Relaxed structures from a DFT study of Co(CO)3(NO) adsorbed on bare Cu(111)

They can include metastable forms and reference structures, such as a clean host or a free molecule. Learned potentials proposed many of the starting structures, and made any amorphous part.

A slab (C3CoCu64NO4), relaxed in r2SCAN+rVV10 with the first 32 atoms held:
73
Lattice="10.07 0 0 -5.035 8.7209 0 0 0 27" pbc="T T F"
Cu 0 1.454 5
Cu 2.518 1.454 5
Cu 5.035 1.454 5
Cu 7.553 1.454 5
Cu -1.259 3.634 5
Cu 1.259 3.634 5
Cu 3.776 3.634 5
Cu 6.294 3.634 5
Cu -2.518 5.814 5
Cu 0 5.814 5
Cu 2.518 5.814 5
Cu 5.035 5.814 5
Cu -3.776 7.994 5
Cu -1.259 7.994 5
Cu 1.259 7.994 5
Cu 3.776 7.994 5
Cu 1.259 0.727 7.056
Cu 3.776 0.727 7.056
Cu 6.294 0.727 7.056
Cu 8.811 0.727 7.056
Cu 0 2.907 7.056
Cu 2.518 2.907 7.056
Cu 5.035 2.907 7.056
Cu 7.553 2.907 7.056
Cu -1.259 5.087 7.056
Cu 1.259 5.087 7.056
Cu 3.776 5.087 7.056
Cu 6.294 5.087 7.056
Cu -2.518 7.267 7.056
Cu 0 7.267 7.056
Cu 2.518 7.267 7.056
Cu 5.035 7.267 7.056
Cu 2.501 0.015 9.115
Cu 7.496 0.018 9.108
Cu 10.035 0.03 9.079
Cu 1.227 2.202 9.088
Cu 3.759 2.188 9.115
Cu 6.245 2.19 9.107
Cu 8.773 2.202 9.087
Cu -0.035 4.386 9.086
Cu 2.477 4.378 9.081
Cu 5 4.378 9.089
Cu 7.522 4.376 9.079
Cu -1.292 6.58 9.11
Cu 1.219 6.585 9.111
Cu 3.74 6.563 9.089
Cu 6.261 6.562 9.086
Cu 4.992 0.019 9.182
Cu -0.047 1.491 11.121
Cu 2.448 1.501 11.112
Cu 7.532 1.503 11.107
Cu -1.301 3.665 11.121
Cu 1.206 3.663 11.126
Cu 3.714 3.685 11.102
Cu 6.258 3.686 11.099
Cu -2.58 5.821 11.093
Cu -0.044 5.817 11.106
Cu 2.48 5.822 11.102
Cu 4.987 5.843 11.114
Cu -3.853 8.022 11.094
Cu 3.754 8.026 11.1
Cu 4.989 1.531 11.237
Cu 1.257 8.005 11.241
Cu -1.354 7.999 11.253
C 5.162 1.902 13.227
N -1.533 7.837 13.209
C 1.621 7.925 13.249
Co 4.997 0.044 13.323
O 5.245 2.892 13.832
O -2.363 7.341 13.888
O 2.499 7.466 13.857
C 5.042 0.115 15.067
O 5.085 0.166 16.204

A slab (C3CoCu64NO4), relaxed in r2SCAN+rVV10 with the first 32 atoms held:
73
Lattice="10.07 0 0 -5.035 8.7209 0 0 0 27" pbc="T T F"
Cu 0 1.454 5
Cu 2.518 1.454 5
Cu 5.035 1.454 5
Cu 7.553 1.454 5
Cu -1.259 3.634 5
Cu 1.259 3.634 5
Cu 3.776 3.634 5
Cu 6.294 3.634 5
Cu -2.518 5.814 5
Cu 0 5.814 5
Cu 2.518 5.814 5
Cu 5.035 5.814 5
Cu -3.776 7.994 5
Cu -1.259 7.994 5
Cu 1.259 7.994 5
Cu 3.776 7.994 5
Cu 1.259 0.727 7.056
Cu 3.776 0.727 7.056
Cu 6.294 0.727 7.056
Cu 8.811 0.727 7.056
Cu 0 2.907 7.056
Cu 2.518 2.907 7.056
Cu 5.035 2.907 7.056
Cu 7.553 2.907 7.056
Cu -1.259 5.087 7.056
Cu 1.259 5.087 7.056
Cu 3.776 5.087 7.056
Cu 6.294 5.087 7.056
Cu -2.518 7.267 7.056
Cu 0 7.267 7.056
Cu 2.518 7.267 7.056
Cu 5.035 7.267 7.056
Cu 2.504 0.006 9.113
Cu 5.012 0.004 9.123
Cu 7.512 0.017 9.097
Cu 10.039 0.017 9.081
Cu 1.23 2.202 9.094
Cu 3.741 2.194 9.089
Cu 6.262 2.194 9.089
Cu 8.783 2.195 9.078
Cu -0.035 4.38 9.09
Cu 2.478 4.397 9.118
Cu 4.998 4.377 9.092
Cu 7.52 4.39 9.117
Cu -1.301 6.559 9.106
Cu 1.23 6.567 9.11
Cu 3.725 6.553 9.11
Cu 6.272 6.553 9.113
Cu -0.039 1.475 11.126
Cu 2.472 1.482 11.127
Cu 4.99 1.501 11.113
Cu 7.523 1.498 11.107
Cu -1.311 3.608 11.102
Cu 1.208 3.636 11.137
Cu 3.727 3.644 11.118
Cu 6.228 3.636 11.119
Cu -0.044 5.782 11.082
Cu 4.971 5.825 11.109
Cu -3.842 8.033 11.106
Cu 3.762 8.035 11.104
Cu -2.638 5.785 11.208
Cu -1.298 8.059 11.181
Cu 1.291 8.069 11.189
Cu 2.467 5.831 11.256
N -0.849 6.788 12.598
O -1.855 6.125 13.053
Co 0.947 6.557 13.218
C 2.646 5.948 13.396
C 1.242 8.261 13.636
O 3.603 5.629 13.964
O 6.457 0.546 14.16
C 0.454 5.656 14.657
O 0.147 5.11 15.609

A slab (C3CoCu64NO4), relaxed in r2SCAN+rVV10 with the first 32 atoms held:
73
Lattice="10.07 0 0 -5.035 8.7209 0 0 0 27" pbc="T T F"
Cu 0 1.454 5
Cu 2.518 1.454 5
Cu 5.035 1.454 5
Cu 7.553 1.454 5
Cu -1.259 3.634 5
Cu 1.259 3.634 5
Cu 3.776 3.634 5
Cu 6.294 3.634 5
Cu -2.518 5.814 5
Cu 0 5.814 5
Cu 2.518 5.814 5
Cu 5.035 5.814 5
Cu -3.776 7.994 5
Cu -1.259 7.994 5
Cu 1.259 7.994 5
Cu 3.776 7.994 5
Cu 1.259 0.727 7.056
Cu 3.776 0.727 7.056
Cu 6.294 0.727 7.056
Cu 8.811 0.727 7.056
Cu 0 2.907 7.056
Cu 2.518 2.907 7.056
Cu 5.035 2.907 7.056
Cu 7.553 2.907 7.056
Cu -1.259 5.087 7.056
Cu 1.259 5.087 7.056
Cu 3.776 5.087 7.056
Cu 6.294 5.087 7.056
Cu -2.518 7.267 7.056
Cu 0 7.267 7.056
Cu 2.518 7.267 7.056
Cu 5.035 7.267 7.056
Cu 2.486 0.018 9.093
Cu 5.009 0.013 9.081
Cu 7.521 0.034 9.111
Cu 10.036 0.019 9.086
Cu 1.225 2.201 9.091
Cu 3.749 2.204 9.093
Cu 6.271 2.195 9.105
Cu 8.765 2.207 9.126
Cu -0.047 4.373 9.11
Cu 2.487 4.377 9.091
Cu 5.005 4.384 9.095
Cu 7.524 4.392 9.105
Cu 3.766 6.544 9.116
Cu 6.259 6.547 9.121
Cu -1.305 6.556 9.119
Cu 1.232 6.556 9.078
Cu -0.016 1.473 11.109
Cu 2.475 1.49 11.135
Cu 4.961 1.451 11.1
Cu 6.209 3.646 11.079
Cu 1.223 3.659 11.125
Cu 3.722 3.651 11.129
Cu 2.469 5.83 11.114
Cu -0.012 5.856 11.109
Cu 1.209 7.995 11.108
Cu 3.746 8.004 11.105
Cu -3.818 8.059 11.106
Cu -1.289 8.056 11.112
Cu 7.51 1.383 11.209
Cu -1.262 3.705 11.18
Cu -2.534 5.941 11.211
Cu 4.993 5.831 11.257
N 7.473 3.425 12.586
O 7.421 2.226 13.057
Co 6.399 4.878 13.217
C 4.983 5.995 13.405
C -2.36 6.042 13.545
O 4.201 6.627 13.978
O -1.617 6.735 14.088
C 5.99 4.062 14.726
O 5.75 3.559 15.72

A slab (C3CoCu64NO4), relaxed in r2SCAN+rVV10 with the first 32 atoms held:
73
Lattice="10.07 0 0 -5.035 8.7209 0 0 0 27" pbc="T T F"
Cu 0 1.454 5
Cu 2.518 1.454 5
Cu 5.035 1.454 5
Cu 7.553 1.454 5
Cu -1.259 3.634 5
Cu 1.259 3.634 5
Cu 3.776 3.634 5
Cu 6.294 3.634 5
Cu -2.518 5.814 5
Cu 0 5.814 5
Cu 2.518 5.814 5
Cu 5.035 5.814 5
Cu -3.776 7.994 5
Cu -1.259 7.994 5
Cu 1.259 7.994 5
Cu 3.776 7.994 5
Cu 1.259 0.727 7.056
Cu 3.776 0.727 7.056
Cu 6.294 0.727 7.056
Cu 8.811 0.727 7.056
Cu 0 2.907 7.056
Cu 2.518 2.907 7.056
Cu 5.035 2.907 7.056
Cu 7.553 2.907 7.056
Cu -1.259 5.087 7.056
Cu 1.259 5.087 7.056
Cu 3.776 5.087 7.056
Cu 6.294 5.087 7.056
Cu -2.518 7.267 7.056
Cu 0 7.267 7.056
Cu 2.518 7.267 7.056
Cu 5.035 7.267 7.056
Cu 2.483 0.02 9.093
Cu 5.002 0.024 9.089
Cu 7.515 0.04 9.108
Cu 10.033 0.022 9.088
Cu 1.222 2.202 9.088
Cu 3.747 2.198 9.088
Cu 6.275 2.211 9.14
Cu 8.765 2.208 9.128
Cu -0.053 4.373 9.11
Cu 2.48 4.385 9.074
Cu 5.016 4.371 9.113
Cu 7.517 4.361 9.141
Cu -1.296 6.558 9.09
Cu 1.223 6.561 9.08
Cu 3.737 6.561 9.074
Cu 6.263 6.557 9.088
Cu -0.016 1.465 11.104
Cu 2.47 1.476 11.127
Cu 4.957 1.46 11.111
Cu 1.231 3.661 11.098
Cu 3.694 3.658 11.093
Cu 2.463 5.845 11.1
Cu -2.563 5.88 11.109
Cu -0.045 5.868 11.101
Cu 4.973 5.872 11.092
Cu -3.819 8.025 11.127
Cu -1.314 8.026 11.132
Cu 1.189 8.008 11.1
Cu 3.739 8.005 11.097
Cu 7.507 1.438 11.235
Cu -1.267 3.685 11.24
Cu 6.192 3.69 11.248
C 7.692 1.07 13.217
C -0.903 3.781 13.232
N 5.986 3.815 13.22
Co 7.496 2.934 13.312
O 7.803 0.095 13.839
O -0.039 4.234 13.863
O 5.144 4.306 13.883
C 7.571 2.867 15.057
O 7.632 2.818 16.193

A slab (C3CoCu64NO4), relaxed in r2SCAN+rVV10 with the first 32 atoms held:
73
Lattice="10.07 0 0 -5.035 8.7209 0 0 0 27" pbc="T T F"
Cu 0 1.454 5
Cu 2.518 1.454 5
Cu 5.035 1.454 5
Cu 7.553 1.454 5
Cu -1.259 3.634 5
Cu 1.259 3.634 5
Cu 3.776 3.634 5
Cu 6.294 3.634 5
Cu -2.518 5.814 5
Cu 0 5.814 5
Cu 2.518 5.814 5
Cu 5.035 5.814 5
Cu -3.776 7.994 5
Cu -1.259 7.994 5
Cu 1.259 7.994 5
Cu 3.776 7.994 5
Cu 1.259 0.727 7.056
Cu 3.776 0.727 7.056
Cu 6.294 0.727 7.056
Cu 8.811 0.727 7.056
Cu 0 2.907 7.056
Cu 2.518 2.907 7.056
Cu 5.035 2.907 7.056
Cu 7.553 2.907 7.056
Cu -1.259 5.087 7.056
Cu 1.259 5.087 7.056
Cu 3.776 5.087 7.056
Cu 6.294 5.087 7.056
Cu -2.518 7.267 7.056
Cu 0 7.267 7.056
Cu 2.518 7.267 7.056
Cu 5.035 7.267 7.056
Cu 2.481 0.021 9.098
Cu 4.998 0.021 9.097
Cu 7.515 0.023 9.095
Cu 10.033 0.021 9.097
Cu 1.221 2.201 9.097
Cu 3.74 2.201 9.097
Cu 6.258 2.201 9.096
Cu 8.773 2.201 9.096
Cu -0.038 4.381 9.096
Cu 2.481 4.382 9.097
Cu 4.999 4.382 9.097
Cu 7.515 4.382 9.097
Cu -1.296 6.562 9.099
Cu 1.222 6.563 9.096
Cu 3.74 6.563 9.097
Cu 6.257 6.562 9.098
Cu -0.05 1.48 11.126
Cu 2.471 1.483 11.125
Cu 4.991 1.479 11.127
Cu 7.506 1.481 11.131
Cu -1.307 3.659 11.126
Cu 1.212 3.66 11.124
Cu 3.73 3.66 11.125
Cu 6.249 3.659 11.128
Cu -2.565 5.84 11.128
Cu -0.041 5.838 11.124
Cu 2.471 5.841 11.124
Cu 4.986 5.839 11.125
Cu -3.823 8.021 11.126
Cu -1.306 8.022 11.128
Cu 1.212 8.023 11.125
Cu 3.728 8.024 11.126
O -0.084 5.898 14.06
O 2.35 1.372 14.2
O 5.052 6.032 14.201
N -1.055 6.457 14.325
C 2.441 0.25 14.39
C 6.068 6.519 14.39
Co -2.418 7.239 14.801
C -2.56 7.32 16.572
O -2.627 7.358 17.71

A slab (C3CoCu64NO4), relaxed in rev-vdW-DF2 with the first 32 atoms held:
73
Lattice="10.204 0 0 -5.102 8.8369 0 0 0 27.3591" pbc="T T F"
Cu 0 1.473 5.066
Cu 2.551 1.473 5.066
Cu 5.102 1.473 5.066
Cu 7.653 1.473 5.066
Cu -1.276 3.682 5.066
Cu 1.276 3.682 5.066
Cu 3.826 3.682 5.066
Cu 6.378 3.682 5.066
Cu -2.551 5.891 5.066
Cu 0 5.891 5.066
Cu 2.551 5.891 5.066
Cu 5.102 5.891 5.066
Cu -3.826 8.1 5.066
Cu -1.276 8.1 5.066
Cu 1.276 8.1 5.066
Cu 3.826 8.1 5.066
Cu 1.276 0.737 7.15
Cu 3.826 0.737 7.15
Cu 6.378 0.737 7.15
Cu 8.928 0.737 7.15
Cu 0 2.946 7.15
Cu 2.551 2.946 7.15
Cu 5.102 2.946 7.15
Cu 7.653 2.946 7.15
Cu -1.276 5.155 7.15
Cu 1.276 5.155 7.15
Cu 3.826 5.155 7.15
Cu 6.378 5.155 7.15
Cu -2.551 7.364 7.15
Cu 0 7.364 7.15
Cu 2.552 7.364 7.15
Cu 5.102 7.364 7.15
Cu 2.542 0.005 9.232
Cu 5.082 0.003 9.24
Cu 7.615 0.017 9.214
Cu 10.175 0.017 9.198
Cu 1.249 2.229 9.212
Cu 3.793 2.223 9.206
Cu 6.349 2.223 9.205
Cu 8.904 2.223 9.194
Cu -0.033 4.439 9.209
Cu 5.067 4.433 9.209
Cu 7.622 4.447 9.234
Cu 2.513 4.457 9.239
Cu -1.314 6.645 9.227
Cu 3.776 6.64 9.229
Cu 6.357 6.64 9.228
Cu 1.249 6.654 9.231
Cu -1.323 3.656 11.247
Cu -0.037 5.856 11.228
Cu -3.887 8.138 11.25
Cu 3.817 8.142 11.249
Cu -0.034 1.494 11.276
Cu 2.511 1.5 11.275
Cu 5.062 1.521 11.258
Cu 7.628 1.517 11.252
Cu 1.23 3.682 11.284
Cu 3.78 3.693 11.265
Cu 6.315 3.682 11.268
Cu -2.675 5.858 11.344
Cu 5.039 5.902 11.251
Cu -1.303 8.166 11.327
Cu 1.314 8.179 11.333
Cu 2.503 5.911 11.418
N -0.857 6.883 12.765
O -1.871 6.242 13.23
Co 0.949 6.66 13.392
C 2.669 6.067 13.566
C 1.235 8.361 13.869
O 3.628 5.769 14.158
O 6.516 0.526 14.416
C 0.466 5.712 14.82
O 0.173 5.14 15.771

A slab (C3CoCu64NO4), relaxed in vdW-DF2 with the first 32 atoms held:
73
Lattice="10.6168 0 0 -5.3084 9.1944 0 0 0 28.4661" pbc="T T F"
Cu 0 1.533 5.271
Cu 2.655 1.533 5.271
Cu 5.308 1.533 5.271
Cu 7.963 1.533 5.271
Cu -1.327 3.831 5.271
Cu 1.327 3.831 5.271
Cu 3.981 3.831 5.271
Cu 6.636 3.831 5.271
Cu -2.655 6.13 5.271
Cu 0 6.13 5.271
Cu 2.655 6.13 5.271
Cu 5.308 6.13 5.271
Cu -3.981 8.428 5.271
Cu -1.327 8.428 5.271
Cu 1.327 8.428 5.271
Cu 3.981 8.428 5.271
Cu 1.327 0.766 7.439
Cu 3.981 0.766 7.439
Cu 6.636 0.766 7.439
Cu 9.289 0.766 7.439
Cu 0 3.065 7.439
Cu 2.655 3.065 7.439
Cu 5.308 3.065 7.439
Cu 7.963 3.065 7.439
Cu -1.327 5.363 7.439
Cu 1.327 5.363 7.439
Cu 3.981 5.363 7.439
Cu 6.636 5.363 7.439
Cu -2.655 7.662 7.439
Cu 0 7.662 7.439
Cu 2.655 7.662 7.439
Cu 5.308 7.662 7.439
Cu 7.931 0.013 9.582
Cu 10.596 0.015 9.558
Cu 1.306 2.312 9.572
Cu 3.956 2.31 9.572
Cu 6.617 2.309 9.571
Cu 9.273 2.308 9.557
Cu -0.028 4.624 9.591
Cu 2.622 4.631 9.606
Cu 5.28 4.606 9.576
Cu 7.937 4.624 9.61
Cu -1.354 6.905 9.634
Cu 1.298 6.92 9.598
Cu 3.935 6.908 9.591
Cu 6.628 6.902 9.599
Cu -2.644 9.189 9.608
Cu -0.013 9.189 9.617
Cu -0.02 1.549 11.739
Cu 2.624 1.561 11.731
Cu 5.287 1.587 11.709
Cu 7.953 1.569 11.716
Cu -1.362 3.789 11.698
Cu 1.304 3.809 11.735
Cu 3.938 3.844 11.734
Cu 6.571 3.811 11.731
Cu 0.03 6.069 11.721
Cu 5.23 6.135 11.707
Cu -4.041 8.469 11.696
Cu 3.994 8.469 11.706
Cu -2.827 6.052 11.801
Cu 2.613 6.152 11.85
Cu -1.334 8.543 11.801
Cu 1.411 8.498 11.781
N -0.899 7.206 13.283
O -1.942 6.555 13.693
Co 0.867 6.999 14.077
C 2.639 6.535 14.371
C 0.988 8.724 14.691
O 3.658 6.293 14.866
O 6.352 0.556 15.211
C 0.278 5.804 15.352
O -0.076 5.105 16.191
